Relaxed structures from a DFT study of an interstitial O2 molecule in amorphous In-Ga-Zn oxide (In:Ga:Zn = 3:1:1)

They can include metastable forms and reference structures, such as a clean host or a free molecule. Learned potentials proposed many of the starting structures, and made any amorphous part.

A periodic cell (Ga14In42O98Zn14), relaxed in r2SCAN:
168
Lattice="13.0672 0 0 0 13.0672 0 0 0 13.0672" pbc="T T T"
Ga 5.441 1.969 0.086
O 3.641 5.345 0.115
O 4.145 8.207 0.08
Ga 12.548 3.815 0.413
O 6.705 9.413 0.465
O 13.002 10.354 0.569
O 1.215 3.049 0.749
O 6.897 2.789 0.849
O 5.697 0.373 0.934
O 6.618 6.516 0.921
O 11.955 1.985 0.953
In 2.422 7.248 1.033
In 8.126 8.008 1.116
Ga 12.159 8.793 1.062
O 9.333 1.184 1.206
O 2.531 0.164 1.387
O 9.168 4.368 1.422
In 9.885 11.182 1.482
Zn 4.216 12.407 1.452
In 2.854 3.973 1.601
In 7.156 4.689 1.594
In 0.37 12.19 1.662
O 11.911 4.886 1.826
In 5.048 9.089 1.76
O 10.451 9.142 1.821
O 0.404 7.896 1.941
In 7.473 0.752 1.99
O 7.973 11.736 2.137
Ga 10.906 1.167 2.221
O 11.353 12.432 2.155
O 2.094 5.705 2.407
O 4.763 11.002 2.535
Ga 10.16 5.243 2.699
O 3.189 8.459 2.7
O 8.835 6.895 2.769
O 3.67 2.721 3.049
O 6.761 8.764 3.04
In 0.145 6.095 3.101
Zn 1.212 9.192 3.215
O 0.485 0.666 3.287
O 1.039 11.033 3.289
In 2.53 1.006 3.439
Ga 7.466 10.472 3.397
O 6.526 4.859 3.493
O 7.478 1.482 3.894
O 10.966 1.953 3.853
O 11.22 6.468 3.87
In 10.077 8.316 3.877
O 9.175 10.22 4.034
O 9.486 4.459 4.309
In 6.964 6.819 4.251
In 12.942 2.399 4.498
O 0.238 4.507 4.541
O 1.003 7.669 4.534
In 4.397 11.171 4.562
Zn 0.247 12.121 4.635
In 7.556 3.563 4.802
In 3.09 7.78 4.783
O 6.515 11.161 4.848
Zn 4.154 3.066 4.854
O 4.965 7.021 4.89
O 3.625 13.029 4.923
O 11.463 9.253 5.107
Zn 7.255 13.062 5.072
O 1.788 1.983 5.277
In 11.121 5.038 5.531
O 3.279 9.757 5.495
O 11.726 12.738 5.52
O 8.031 7.982 5.671
In 10.382 10.99 5.686
In 10.264 1.363 5.815
O 5.788 2.791 5.774
O 9.055 12.722 5.816
Zn 12.749 8.159 5.999
O 3.345 4.292 6.074
O 6.952 5.406 6.077
O 11.676 3.062 6.182
In 1.36 5.165 6.221
Zn 7.16 9.634 6.256
O 1.126 11.966 6.429
O 8.402 2.53 6.557
In 4.849 5.819 6.587
O 12.584 6.214 6.621
O 2.691 6.777 6.718
In 2.405 0.595 6.761
O 6.592 0.127 6.942
Ga 6.59 1.982 7.189
In 2.281 10.354 7.215
O 8.748 10.354 7.159
O 9.892 5.556 7.266
In 7.929 6.651 7.423
O 5.7 10.136 7.431
O 0.741 8.984 7.483
Zn 8.383 12.262 7.604
In 12.429 12.691 7.608
Zn 9.171 3.857 7.696
O 11.282 11.013 7.658
Zn 5.359 12.006 7.797
O 10.945 1.147 7.898
O 3.652 1.896 7.876
Zn 12.352 2.636 7.988
Ga 3.238 3.7 7.96
O 0.71 1.185 8.091
O 1.438 4.083 8.073
O 5.639 7.281 8.109
O 3.355 11.958 8.057
O 11.134 8.284 8.167
Zn 1.83 7.46 8.348
O 4.646 4.78 8.405
Ga 9.581 9.278 8.409
In 11.638 6.254 8.523
Ga 5.007 8.93 8.619
O 3.115 8.974 8.818
In 12.442 9.814 8.86
O 6.374 2.232 8.964
O 8.425 7.964 8.954
O 7.351 5.361 9.192
O 11.971 4.077 9.277
O 9.395 3.208 9.436
O 8.607 12.816 9.374
Zn 9.829 1.3 9.524
O 0.541 6.521 9.503
Ga 5.508 6.002 9.596
O 0.409 11.69 9.638
O 5.333 12.681 9.67
In 4.339 1.601 9.803
Zn 1.103 0.514 9.877
O 9.977 10.178 9.988
In 0.843 4.057 10.19
In 3.66 11.556 10.187
O 2.958 3.446 10.331
In 7.328 3.477 10.386
O 10.615 6.144 10.392
O 5.095 9.743 10.358
Ga 10.489 4.26 10.591
O 3.982 6.632 10.602
In 7.036 0.232 10.729
In 8.489 6.584 10.673
O 10.749 0.128 10.826
O 12.588 9.193 10.828
O 2.846 0.415 10.859
O 6.528 7.384 10.941
Ga 9.524 11.763 10.897
O 0.52 2.008 11.059
In 3.224 8.527 11.136
O 5.623 4.638 11.254
O 5.656 1.732 11.383
O 8.303 1.779 11.409
In 12.988 6.943 11.484
In 6.931 9.485 11.478
O 2.557 10.492 11.514
O 7.715 11.44 11.452
O 8.683 4.629 11.618
Ga 3.866 4.206 11.708
In 10.583 9.095 11.682
In 0.512 10.907 11.683
O 0.185 4.916 12.027
In 11.901 1.174 12.097
O 11.05 3.249 12.057
O 8.747 8.211 12.127
O 1.63 7.76 12.268
In 5.29 6.57 12.42
O 10.267 10.993 12.524
In 1.968 1.395 12.671
O 0.423 12.859 12.677
O 11.56 7.652 12.824
O 3.764 2.712 13.025
In 9.122 2.891 12.991

A periodic cell (Ga14In42O98Zn14), relaxed in r2SCAN:
168
Lattice="13.0672 0 0 0 13.0672 0 0 0 13.0672" pbc="T T T"
Ga 5.452 1.948 0.07
O 3.704 5.306 0.091
O 4.176 8.248 0.055
Ga 12.557 3.804 0.422
O 6.805 9.427 0.454
O 12.949 10.351 0.544
O 6.895 2.786 0.836
O 1.224 3.039 0.769
O 5.726 0.346 0.903
O 11.958 1.98 0.945
O 6.668 6.539 0.875
In 8.225 8.006 1.088
Ga 12.12 8.792 1.054
O 9.343 1.147 1.18
In 2.383 7.458 1.156
O 2.56 0.12 1.393
O 9.162 4.315 1.433
In 9.891 11.207 1.372
Zn 4.249 12.373 1.44
In 2.851 4.029 1.57
In 7.157 4.702 1.563
In 5.168 9.06 1.739
In 0.37 12.141 1.681
O 11.896 4.882 1.828
O 10.362 9.136 1.769
In 7.484 0.745 1.981
O 0.293 7.983 2.101
O 11.347 12.419 2.135
Ga 10.913 1.158 2.211
O 8.031 11.734 2.16
O 2.044 5.762 2.336
O 4.848 10.984 2.512
Ga 10.145 5.219 2.701
O 8.876 6.84 2.734
O 3.429 8.382 2.708
O 3.663 2.773 3.025
O 6.884 8.749 3.024
In 0.125 6.076 3.11
O 0.518 0.666 3.261
O 0.889 10.964 3.344
In 2.565 1.031 3.408
Ga 7.533 10.465 3.408
O 6.52 4.87 3.465
Zn 0.375 9.209 3.713
O 10.986 1.956 3.835
O 7.481 1.478 3.879
O 11.207 6.451 3.913
In 10.053 8.274 3.885
O 9.228 10.182 4.097
In 6.941 6.82 4.247
O 9.481 4.428 4.312
In 12.963 2.397 4.485
O 0.258 4.497 4.54
In 4.422 11.152 4.522
O 0.966 7.571 4.652
In 3.057 7.846 4.72
Zn 0.297 12.204 4.651
Zn 4.155 3.104 4.832
In 7.54 3.568 4.784
O 6.549 11.141 4.841
O 4.968 7.103 4.921
O 11.671 9.266 4.906
O 3.638 13.011 4.879
Zn 7.267 13.058 5.055
O 1.811 1.97 5.259
In 11.105 5.007 5.546
O 3.3 9.78 5.504
O 11.754 12.794 5.514
O 8.096 7.961 5.641
In 10.456 11.027 5.62
O 5.784 2.771 5.744
In 10.269 1.387 5.807
O 9.082 12.729 5.78
O 3.346 4.315 6.059
O 6.931 5.414 6.057
O 11.697 3.047 6.173
In 1.375 5.212 6.205
Zn 12.634 8.107 6.187
Zn 7.206 9.623 6.239
O 1.15 11.982 6.437
O 8.396 2.534 6.545
In 4.817 5.879 6.587
In 2.441 0.598 6.746
O 12.567 6.155 6.658
O 2.711 6.808 6.725
O 6.613 0.117 6.925
O 8.811 10.349 7.108
Ga 6.586 1.974 7.165
In 2.297 10.357 7.216
O 9.886 5.542 7.272
In 7.927 6.639 7.407
O 5.767 10.126 7.445
O 0.761 8.989 7.519
O 11.365 10.982 7.551
Zn 8.414 12.253 7.562
In 12.451 12.708 7.606
Zn 9.111 3.868 7.709
Zn 5.389 11.99 7.788
O 10.961 1.148 7.894
O 3.676 1.904 7.858
Ga 3.245 3.707 7.939
Zn 12.374 2.642 7.981
O 11.19 8.265 8.016
O 3.385 11.96 8.049
O 0.738 1.195 8.092
O 1.447 4.095 8.062
O 5.67 7.286 8.118
Ga 9.623 9.249 8.339
O 4.646 4.798 8.386
Zn 1.868 7.465 8.372
In 11.647 6.218 8.55
Ga 5.032 8.934 8.625
O 3.143 8.996 8.817
O 6.386 2.226 8.941
O 8.479 7.953 8.928
In 12.444 9.831 8.87
O 7.372 5.344 9.167
O 11.985 4.065 9.288
O 8.642 12.799 9.336
O 9.403 3.204 9.433
Zn 9.846 1.304 9.516
O 0.564 6.519 9.523
Ga 5.51 5.994 9.593
O 0.382 11.701 9.639
O 5.359 12.676 9.661
In 4.356 1.591 9.788
Zn 1.127 0.518 9.873
O 10.106 10.165 9.896
In 0.867 4.044 10.186
In 3.683 11.548 10.179
O 2.979 3.433 10.314
In 7.33 3.457 10.382
O 10.613 6.138 10.391
O 5.115 9.751 10.363
Ga 10.493 4.248 10.594
O 3.975 6.654 10.587
In 7.068 0.21 10.709
In 8.485 6.56 10.654
O 10.779 0.124 10.8
O 12.623 9.159 10.812
Ga 9.57 11.74 10.818
O 2.866 0.403 10.851
O 6.533 7.367 10.925
O 0.544 1.998 11.069
O 5.634 4.64 11.204
In 3.23 8.535 11.161
O 5.689 1.737 11.362
O 8.329 1.754 11.389
O 7.768 11.403 11.387
In 13.044 6.927 11.514
In 6.947 9.463 11.463
O 2.548 10.496 11.494
O 8.685 4.612 11.614
In 10.614 9.055 11.626
Ga 3.899 4.165 11.7
In 0.507 10.908 11.68
O 0.201 4.896 12.029
In 11.918 1.165 12.09
O 11.056 3.237 12.053
O 8.779 8.198 12.069
O 1.627 7.811 12.35
In 5.276 6.576 12.418
O 10.306 10.967 12.439
In 1.98 1.375 12.689
O 0.436 12.848 12.697
O 11.574 7.63 12.819
O 3.768 2.672 13.01
In 9.127 2.869 12.983

A periodic cell (Ga14In42O100Zn14, net moment 2 μB), relaxed in r2SCAN:
170
Lattice="13.0672 0 0 0 13.0672 0 0 0 13.0672" pbc="T T T"
O 3.707 5.237 0.01
Ga 5.443 1.919 0.06
O 4.149 8.218 0.086
Ga 12.541 3.801 0.415
O 6.783 9.402 0.45
O 12.972 10.353 0.532
O 1.183 2.963 0.701
O 6.869 2.764 0.85
O 5.716 0.316 0.892
O 11.909 1.977 0.928
O 6.679 6.523 0.85
Ga 12.11 8.817 1.048
In 8.225 8.001 1.085
O 9.336 1.104 1.183
In 2.312 7.521 1.16
In 9.884 11.238 1.348
O 2.558 0.072 1.361
O 9.17 4.267 1.441
Zn 4.248 12.32 1.413
In 2.791 3.987 1.47
In 7.175 4.689 1.53
In 0.378 12.137 1.667
O 11.87 4.861 1.832
In 5.164 9.017 1.759
O 10.359 9.167 1.756
In 7.468 0.739 1.979
O 1.811 5.71 2.024
O 0.264 8.026 2.126
O 11.36 12.411 2.142
Ga 10.91 1.147 2.218
O 8.024 11.724 2.155
O 4.834 10.945 2.511
Ga 10.143 5.197 2.706
O 4.442 5.687 2.668
O 8.926 6.845 2.711
O 3.428 8.319 2.746
O 3.612 2.786 2.991
O 6.909 8.731 3.019
In 0.102 6.085 3.104
O 0.533 0.685 3.256
O 0.918 10.979 3.335
In 2.585 1.01 3.355
Ga 7.549 10.453 3.405
O 6.684 4.915 3.468
O 3.929 5.468 3.746
Zn 0.4 9.227 3.73
O 11.013 1.963 3.829
O 7.5 1.473 3.874
O 11.217 6.448 3.935
In 10.096 8.284 3.857
O 9.236 10.174 4.105
O 9.504 4.412 4.325
In 6.999 6.842 4.287
In 13.006 2.427 4.461
O 0.327 4.513 4.527
In 4.442 11.17 4.523
O 1.004 7.57 4.647
Zn 0.298 12.214 4.632
In 7.544 3.551 4.788
In 3.089 7.903 4.803
O 6.563 11.136 4.834
Zn 4.012 3.033 4.886
O 11.697 9.278 4.9
O 3.662 13.03 4.853
Zn 7.281 13.056 5.049
O 5.075 7.298 5.078
O 1.894 2.008 5.224
O 3.279 9.846 5.516
O 11.756 12.794 5.493
In 11.101 5.008 5.565
In 10.458 11.034 5.618
O 5.744 2.766 5.701
O 8.146 7.971 5.669
In 10.282 1.409 5.792
O 9.093 12.746 5.78
O 11.745 3.053 6.148
O 3.354 4.33 6.129
O 6.937 5.414 6.081
In 1.391 5.226 6.226
Zn 12.646 8.105 6.177
Zn 7.209 9.62 6.241
O 1.161 12.011 6.418
O 8.376 2.547 6.548
In 4.84 5.887 6.614
In 2.459 0.617 6.726
O 12.575 6.158 6.657
O 2.733 6.832 6.746
O 6.606 0.122 6.91
Ga 6.546 1.984 7.138
O 8.81 10.364 7.111
In 2.281 10.394 7.238
O 9.886 5.544 7.285
In 7.937 6.661 7.425
O 5.769 10.124 7.442
O 0.764 9.001 7.511
O 11.372 10.997 7.542
Zn 8.414 12.271 7.556
In 12.457 12.722 7.577
Zn 9.017 3.91 7.736
O 3.692 1.917 7.842
Zn 5.399 11.986 7.777
O 10.971 1.162 7.869
Zn 12.385 2.657 7.966
Ga 3.25 3.723 8.014
O 11.184 8.27 8.003
O 3.397 11.986 8.046
O 0.748 1.206 8.06
O 1.441 4.106 8.083
O 5.699 7.293 8.145
Ga 9.619 9.255 8.335
O 4.672 4.812 8.412
Zn 1.87 7.491 8.387
In 11.647 6.226 8.549
Ga 5.037 8.935 8.626
O 3.147 9.031 8.822
O 6.386 2.229 8.922
In 12.437 9.835 8.859
O 8.48 7.97 8.956
O 7.418 5.33 9.154
O 11.979 4.071 9.277
O 8.646 12.801 9.333
O 9.399 3.192 9.43
Zn 9.859 1.302 9.488
O 0.557 6.544 9.517
Ga 5.54 6.003 9.61
O 0.423 11.683 9.613
O 5.385 12.65 9.66
Zn 1.141 0.504 9.831
In 4.386 1.553 9.756
O 10.124 10.173 9.884
O 2.995 3.408 10.248
In 0.854 4.026 10.189
In 3.697 11.53 10.167
In 7.339 3.434 10.387
O 10.619 6.136 10.396
O 5.131 9.738 10.369
Ga 10.492 4.242 10.581
O 3.983 6.676 10.575
In 7.084 0.188 10.724
In 8.498 6.547 10.669
O 10.798 0.125 10.77
O 2.877 0.385 10.816
O 12.62 9.165 10.801
Ga 9.588 11.744 10.803
O 6.54 7.33 10.94
O 0.547 1.978 11.024
O 5.654 4.625 11.173
In 3.239 8.54 11.172
O 5.702 1.726 11.35
O 8.336 1.737 11.404
O 7.791 11.385 11.389
In 13.043 6.925 11.513
In 6.96 9.445 11.46
O 2.576 10.507 11.515
Ga 3.928 4.109 11.641
O 8.692 4.595 11.623
In 10.618 9.061 11.618
In 0.526 10.895 11.664
O 11.068 3.233 12.032
O 0.195 4.893 12.017
In 11.929 1.164 12.071
O 8.784 8.205 12.066
O 1.604 7.861 12.331
In 5.249 6.554 12.422
O 10.331 10.981 12.426
In 1.985 1.324 12.641
O 0.43 12.838 12.674
O 11.577 7.641 12.819
O 3.752 2.618 12.957
In 9.159 2.839 12.986

A periodic cell (Ga14In42O100Zn14, net moment 2 μB), relaxed in HSE06:
170
Lattice="13.0672 0 0 0 13.0672 0 0 0 13.0672" pbc="T T T"
O 3.694 5.207 0.013
Ga 5.46 1.904 0.067
O 4.152 8.199 0.115
Ga 12.537 3.818 0.387
O 6.764 9.377 0.469
O 0.018 10.387 0.495
O 1.184 2.978 0.638
O 6.66 6.451 0.834
O 5.744 0.309 0.912
O 11.906 2.009 0.906
O 6.861 2.761 0.87
In 8.147 7.928 1.046
Ga 12.228 8.86 0.998
O 9.337 1.123 1.188
In 2.327 7.501 1.173
In 9.927 11.256 1.347
O 2.56 0.089 1.359
O 9.179 4.265 1.42
Zn 4.252 12.326 1.394
In 2.773 3.962 1.463
In 7.193 4.658 1.561
In 0.413 12.161 1.646
O 11.892 4.878 1.812
In 5.146 9.017 1.783
O 10.56 9.278 1.78
In 7.492 0.713 1.991
O 1.834 5.695 2.037
O 0.316 8.023 2.111
O 11.399 12.45 2.083
Ga 10.928 1.172 2.198
O 8.081 11.692 2.199
O 4.779 10.933 2.499
O 9.063 6.903 2.587
Ga 10.165 5.218 2.665
O 4.488 5.701 2.662
O 3.429 8.299 2.764
O 3.575 2.79 3.002
O 6.888 8.691 3.033
In 0.127 6.079 3.102
O 0.541 0.712 3.256
O 0.928 11.005 3.309
In 2.583 1.007 3.358
Ga 7.579 10.399 3.43
O 6.761 4.974 3.491
O 3.967 5.42 3.694
In 10.256 8.319 3.697
Zn 0.435 9.245 3.707
O 11.037 1.942 3.829
O 7.501 1.467 3.868
O 11.259 6.45 3.925
O 9.233 10.069 4.16
O 9.52 4.438 4.292
In 6.938 6.867 4.375
In 13.015 2.442 4.467
O 0.344 4.514 4.535
In 4.437 11.175 4.505
O 1.013 7.584 4.636
Zn 0.293 12.222 4.614
In 7.548 3.57 4.802
In 3.077 7.914 4.821
O 6.553 11.123 4.811
O 3.656 13.024 4.84
Zn 3.996 3.015 4.915
O 11.74 9.296 4.889
O 5.015 7.263 5.112
Zn 7.289 13.047 5.051
O 1.891 1.997 5.233
In 11.093 5.023 5.546
O 3.286 9.859 5.516
O 11.739 12.748 5.483
In 10.447 10.987 5.643
O 5.754 2.746 5.689
In 10.298 1.366 5.763
O 8.006 7.949 5.784
O 9.101 12.718 5.775
O 11.723 3.058 6.13
O 3.336 4.327 6.148
O 6.889 5.382 6.12
In 1.376 5.22 6.25
Zn 12.672 8.101 6.159
Zn 7.178 9.626 6.298
O 1.164 12.019 6.407
O 8.389 2.53 6.518
In 2.444 0.619 6.727
In 4.801 5.887 6.654
O 12.558 6.155 6.655
O 2.691 6.826 6.754
O 6.617 0.124 6.915
Ga 6.56 1.985 7.132
O 8.808 10.355 7.139
In 2.284 10.408 7.229
O 9.877 5.528 7.27
In 7.903 6.613 7.464
O 0.757 9.036 7.503
O 5.745 10.139 7.484
O 11.37 11.004 7.554
Zn 8.424 12.264 7.562
In 12.456 12.714 7.551
Zn 9.126 3.841 7.697
O 10.965 1.151 7.844
Zn 5.392 12.003 7.783
O 3.659 1.914 7.86
Zn 12.372 2.657 7.947
O 0.726 1.198 8.037
Ga 3.227 3.718 8.031
O 11.171 8.276 8.021
O 3.383 11.995 8.048
O 1.424 4.109 8.103
O 5.656 7.294 8.178
O 4.622 4.825 8.441
Zn 1.854 7.526 8.388
Ga 9.595 9.23 8.361
In 11.629 6.236 8.545
Ga 5.016 8.94 8.653
O 3.133 9.058 8.829
O 6.369 2.246 8.912
In 12.425 9.833 8.854
O 8.468 7.939 8.969
O 7.367 5.351 9.199
O 11.965 4.072 9.265
O 8.635 12.799 9.347
O 9.389 3.177 9.425
Zn 9.864 1.283 9.479
O 0.517 6.593 9.504
Ga 5.512 6.006 9.632
O 0.41 11.698 9.601
O 5.379 12.656 9.664
Zn 1.138 0.51 9.81
In 4.384 1.549 9.754
O 10.089 10.161 9.903
In 0.827 4.002 10.192
In 3.698 11.536 10.154
O 2.974 3.396 10.27
In 7.332 3.449 10.368
O 10.582 6.127 10.368
O 5.122 9.744 10.394
Ga 10.473 4.246 10.569
O 3.986 6.711 10.601
In 7.077 0.19 10.726
In 8.478 6.551 10.684
O 10.76 0.139 10.813
O 2.871 0.387 10.801
O 12.615 9.212 10.797
Ga 9.572 11.738 10.815
O 0.531 1.977 11.002
O 6.539 7.349 10.995
O 5.632 4.612 11.179
In 3.255 8.562 11.21
O 5.673 1.691 11.356
O 8.285 1.761 11.412
O 7.769 11.387 11.393
In 0.006 6.943 11.499
In 6.946 9.449 11.485
O 2.587 10.523 11.499
O 8.686 4.592 11.605
In 10.619 9.069 11.628
In 0.547 10.931 11.627
Ga 3.924 4.071 11.657
O 11.055 3.234 12.013
O 0.174 4.907 11.984
In 11.934 1.178 12.065
O 8.793 8.204 12.087
O 1.625 7.851 12.343
In 5.224 6.53 12.428
O 10.316 10.974 12.432
In 1.988 1.329 12.616
O 0.438 12.869 12.657
O 11.63 7.682 12.8
O 3.761 2.591 12.972
In 9.152 2.841 12.969

A periodic cell (Ga14In42O98Zn14), relaxed in HSE06:
168
Lattice="13.0672 0 0 0 13.0672 0 0 0 13.0672" pbc="T T T"
Ga 5.473 1.925 0.073
O 3.705 5.265 0.084
O 4.173 8.228 0.087
Ga 12.562 3.823 0.404
O 6.784 9.401 0.469
O 0.01 10.39 0.505
O 1.234 3.054 0.713
O 6.892 2.78 0.849
O 5.759 0.333 0.92
O 11.953 2.018 0.923
O 6.638 6.471 0.865
In 8.142 7.932 1.044
Ga 12.246 8.846 1.002
O 9.347 1.156 1.186
In 2.383 7.462 1.175
O 2.567 0.14 1.391
O 9.169 4.308 1.415
In 9.935 11.237 1.361
Zn 4.254 12.379 1.419
In 2.841 4.017 1.562
In 7.173 4.67 1.58
In 0.412 12.17 1.661
O 11.915 4.9 1.813
In 5.15 9.055 1.761
O 10.577 9.263 1.793
In 7.511 0.71 1.995
O 0.342 7.991 2.095
O 11.39 12.459 2.077
Ga 10.934 1.182 2.194
O 8.09 11.694 2.207
O 2.031 5.747 2.301
O 4.79 10.969 2.496
O 9.023 6.907 2.607
Ga 10.165 5.242 2.659
O 3.434 8.358 2.731
O 3.626 2.793 3.045
O 6.86 8.702 3.035
In 0.148 6.076 3.111
O 0.527 0.699 3.251
O 0.912 10.996 3.319
In 2.564 1.037 3.41
Ga 7.566 10.401 3.436
O 6.596 4.919 3.48
In 10.238 8.317 3.705
Zn 0.418 9.236 3.697
O 11.009 1.939 3.835
O 7.491 1.465 3.87
O 11.251 6.451 3.909
O 9.221 10.067 4.165
O 9.488 4.462 4.28
In 6.874 6.835 4.327
In 12.97 2.419 4.487
O 0.285 4.502 4.546
In 4.412 11.158 4.5
O 0.978 7.585 4.641
Zn 0.295 12.219 4.63
In 3.047 7.853 4.744
In 7.549 3.581 4.798
O 6.537 11.126 4.815
Zn 4.137 3.108 4.859
O 4.895 7.018 4.934
O 11.724 9.292 4.896
O 3.63 13.006 4.863
Zn 7.278 13.044 5.055
O 1.801 1.957 5.262
In 11.087 5.024 5.534
O 3.317 9.789 5.509
O 11.739 12.752 5.503
In 10.448 10.983 5.646
O 5.794 2.744 5.72
In 10.283 1.351 5.783
O 7.911 7.937 5.756
O 9.092 12.702 5.776
O 3.322 4.301 6.1
O 6.884 5.369 6.102
O 11.675 3.058 6.153
In 1.357 5.204 6.236
Zn 12.661 8.104 6.172
Zn 7.168 9.636 6.292
O 1.157 11.989 6.425
O 8.408 2.521 6.52
In 4.777 5.866 6.631
In 2.428 0.6 6.743
O 12.548 6.153 6.657
O 2.673 6.8 6.74
O 6.624 0.117 6.928
O 8.807 10.338 7.136
Ga 6.598 1.974 7.155
In 2.302 10.371 7.209
O 9.869 5.534 7.26
In 7.883 6.603 7.442
O 0.755 9.024 7.513
O 5.74 10.139 7.492
O 11.363 10.992 7.564
Zn 8.425 12.246 7.568
In 12.453 12.702 7.578
Zn 9.176 3.825 7.685
Zn 5.382 12.006 7.793
O 10.959 1.139 7.867
O 3.642 1.897 7.879
Zn 12.363 2.645 7.959
Ga 3.216 3.696 7.974
O 11.177 8.272 8.033
O 0.718 1.188 8.068
O 1.424 4.095 8.089
O 3.373 11.969 8.053
O 5.624 7.282 8.151
O 4.599 4.802 8.42
Zn 1.851 7.499 8.378
Ga 9.598 9.224 8.364
In 11.625 6.228 8.546
Ga 5.01 8.935 8.654
O 3.128 9.025 8.828
O 6.37 2.242 8.927
O 8.464 7.924 8.942
In 12.432 9.83 8.864
O 7.33 5.358 9.201
O 11.969 4.066 9.277
O 8.635 12.795 9.349
O 9.39 3.187 9.426
Zn 9.854 1.287 9.503
O 0.522 6.564 9.512
Ga 5.481 5.99 9.614
O 0.374 11.717 9.625
O 5.359 12.676 9.668
In 4.359 1.578 9.784
Zn 1.128 0.526 9.851
O 10.072 10.152 9.914
In 0.837 4.021 10.194
In 3.686 11.552 10.165
O 2.958 3.419 10.331
In 7.323 3.463 10.367
O 10.576 6.126 10.365
O 5.109 9.752 10.389
Ga 10.472 4.247 10.58
O 3.982 6.696 10.606
In 7.067 0.205 10.714
In 8.468 6.56 10.667
O 10.749 0.139 10.837
O 2.862 0.403 10.835
O 12.619 9.206 10.807
Ga 9.561 11.736 10.826
O 0.532 2.001 11.048
O 6.538 7.38 10.983
O 5.614 4.627 11.2
In 3.244 8.559 11.199
O 5.667 1.703 11.365
O 8.283 1.77 11.399
O 7.755 11.401 11.394
In 0.006 6.943 11.503
In 6.938 9.466 11.483
O 2.563 10.515 11.482
O 8.674 4.606 11.599
In 10.618 9.063 11.635
In 0.532 10.948 11.64
Ga 3.903 4.113 11.714
O 11.039 3.234 12.031
O 0.175 4.908 11.999
In 11.925 1.183 12.083
O 8.793 8.196 12.089
In 5.246 6.554 12.421
O 1.643 7.808 12.36
O 10.303 10.964 12.44
In 1.985 1.38 12.666
O 0.446 12.885 12.68
O 11.631 7.677 12.804
O 3.782 2.637 13.022
In 9.124 2.866 12.969
